Relaxed point defects in Fe5Ni3 (Cmmm)

Each is one defect in a periodic cell, named by the atoms that it adds and removes. Nearby atoms may have rearranged, and its site needn't be the most stable one. Unless it was free, the lattice is the bulk crystal's, which may come from another functional.

One interstitial H atom (Fe30HNi18, net moment 95.8 μB), relaxed in r2SCAN with the lattice free:
49
Lattice="0.0001 -0.0001 -7.2117 10.4161 -3.6485 -3.6057 20.8326 -14.5948 -14.423" pbc="T T T"
Fe 27.797 -16.505 -23.463
Fe 26.06 -16.418 -21.658
Fe 27.797 -16.505 -19.853
Ni 22.551 -14.597 -19.855
Fe 26.058 -16.414 -18.052
Fe 20.853 -14.588 -18.052
Ni 24.315 -14.602 -18.052
Fe 19.119 -12.769 -18.052
Fe 22.595 -12.772 -18.052
Ni 15.667 -10.951 -16.255
Ni 19.095 -10.951 -16.255
Fe 13.9 -9.216 -16.257
Ni 22.551 -14.597 -16.25
Fe 20.858 -12.676 -16.249
Fe 20.858 -14.59 -14.446
Ni 24.317 -14.601 -14.446
Fe 19.12 -12.766 -14.446
Fe 22.593 -12.772 -14.446
Fe 17.381 -10.954 -14.446
Fe 15.587 -9.127 -14.446
H 17.381 -9.087 -14.446
Fe 10.446 -5.567 -12.651
Fe 20.858 -12.676 -12.644
Ni 15.667 -10.951 -12.638
Ni 19.095 -10.951 -12.638
Fe 13.9 -9.216 -12.636
Fe 17.381 -9.033 -12.605
Ni 12.211 -7.3 -12.643
Ni 15.608 -7.295 -12.641
Fe 17.381 -10.95 -10.841
Fe 15.633 -9.124 -10.841
Ni 10.447 -7.305 -10.841
Fe 13.909 -7.29 -10.841
Fe 8.759 -5.478 -10.841
Fe 12.167 -5.474 -10.841
Fe 17.381 -9.033 -9.076
Ni 12.211 -7.3 -9.038
Ni 15.608 -7.294 -9.04
Fe 10.445 -5.567 -9.03
Ni 8.738 -3.646 -9.036
Ni 10.445 -7.304 -7.235
Fe 13.904 -7.293 -7.235
Fe 8.713 -5.476 -7.235
Fe 12.169 -5.474 -7.235
Ni 6.965 -3.64 -7.235
Ni 8.738 -3.646 -5.434
Fe 3.488 -1.73 -5.431
Ni 6.965 -3.632 -3.629
Fe 3.487 -1.73 -1.827

One Fe vacancy (Fe39Ni24, net moment 128.8 μB), relaxed in r2SCAN:
63
Lattice="6.0623 -7.7224 0 6.0623 7.7224 0 -6.0623 0 7.8227" pbc="T T T"
Fe 8.979 -3.963 0
Ni 6.101 -3.915 0
Fe 7.574 -1.951 0
Fe 1.52 -1.91 0
Fe 4.547 -1.931 0
Fe 6.071 -0.003 0
Ni 9.078 -0.008 0
Fe 0.114 0.101 0
Ni 2.992 0.054 0
Fe 4.581 1.933 0
Fe 7.578 1.931 0
Fe 10.575 1.929 0
Ni 6.077 3.869 0
Fe 9.085 3.864 0
Fe 4.547 5.792 0
Fe 6.115 -5.591 1.897
Ni 4.389 -3.878 1.941
Fe 9.101 -1.736 1.95
Ni -1.322 0.009 1.922
Ni 4.704 0.017 1.941
Fe 2.978 1.73 1.897
Ni 4.354 3.852 1.922
Fe 6.055 5.597 1.95
Ni 1.691 -3.862 1.962
Fe 6.057 -2.114 1.953
Fe 3.037 -1.748 1.953
Ni 1.335 -0.031 1.998
Ni 7.402 0 1.962
Fe 9.092 1.736 1.962
Fe 6.064 2.125 1.962
Ni 1.696 3.892 1.998
Fe 1.516 -5.792 3.925
Fe 3.049 -3.865 3.905
Ni 6.05 -3.863 3.913
Fe -1.516 -1.931 3.912
Fe 1.516 -1.931 3.911
Fe 4.547 -1.931 3.911
Ni -3.019 0.001 3.91
Fe -0.018 0.003 3.918
Ni 3.044 0.001 3.913
Fe 6.045 0.003 3.905
Fe -1.516 1.931 3.911
Fe 1.516 1.931 3.898
Fe 4.547 1.931 3.911
Fe 3.049 3.858 3.918
Ni 6.05 3.86 3.91
Fe 1.516 5.792 3.911
Ni 1.696 -3.83 5.825
Ni 7.397 -0.031 5.825
Fe 0.053 -5.591 5.925
Ni 4.354 -3.871 5.901
Fe -0.005 -2.114 5.869
Fe -3.026 -1.748 5.869
Fe 3.038 -1.736 5.873
Ni -1.358 0.017 5.882
Ni 1.34 0 5.861
Ni 4.74 0.009 5.901
Fe -3.084 1.73 5.925
Fe 3.029 1.736 5.861
Fe 0.002 2.125 5.861
Ni 4.389 3.844 5.882
Ni 1.691 3.861 5.861
Fe -0.007 5.597 5.873

One Ni vacancy (Fe40Ni23, net moment 130.5 μB), relaxed in r2SCAN:
63
Lattice="6.0623 -7.7224 0 6.0623 7.7224 0 -6.0623 0 7.8227" pbc="T T T"
Fe 4.607 -5.835 0.024
Fe 3.077 -3.887 0.003
Ni 6.083 -3.86 0.005
Fe 4.546 -1.928 0.008
Fe 7.587 -1.927 0.001
Ni 9.088 0 0.006
Fe 4.546 1.928 0.008
Fe 7.587 1.927 0.001
Fe 3.077 3.887 0.003
Ni 6.083 3.86 0.005
Fe 4.607 5.835 0.024
Fe 0.193 0 0.177
Fe 6.151 -5.619 1.956
Ni 1.718 -3.881 1.956
Ni 4.4 -3.866 1.956
Fe 6.064 -2.113 1.956
Fe 2.946 -1.651 1.956
Fe 9.107 -1.742 1.956
Ni -1.357 0 1.956
Ni 4.706 0 1.956
Ni 7.402 0 1.956
Fe 2.946 1.651 1.956
Fe 9.107 1.742 1.956
Fe 6.064 2.113 1.956
Ni 1.718 3.881 1.956
Ni 4.4 3.866 1.956
Fe 6.151 5.619 1.956
Fe 0.193 0 3.734
Fe 1.525 -5.796 3.91
Ni 0.021 -3.862 3.906
Fe 3.077 -3.887 3.908
Fe 1.568 -1.97 3.942
Fe -1.455 -1.887 3.887
Fe 4.546 -1.928 3.903
Fe 6.062 0 3.926
Ni 9.088 0 3.905
Fe -1.455 1.887 3.887
Fe 4.546 1.928 3.903
Fe 1.568 1.97 3.942
Ni 0.021 3.862 3.906
Fe 3.077 3.887 3.908
Fe 1.525 5.796 3.91
Ni 3.053 0 3.97
Fe -2.983 -1.737 5.834
Ni -1.27 0 5.78
Ni 1.365 0 5.842
Fe -2.983 1.737 5.834
Fe 0.026 -5.61 5.871
Ni 1.723 -3.861 5.867
Ni 4.409 -3.861 5.867
Fe 0.026 -2.113 5.864
Fe 3.079 -1.737 5.9
Ni 7.427 0 5.892
Fe 3.079 1.737 5.9
Fe 0.026 2.113 5.864
Ni 1.723 3.861 5.867
Ni 4.409 3.861 5.867
Fe 0.026 5.61 5.871
Ni 4.793 0 5.954
Fe 1.568 -5.753 7.792
Ni -3.009 0 7.764
Fe 0 0 7.808
Fe 1.568 5.753 7.792
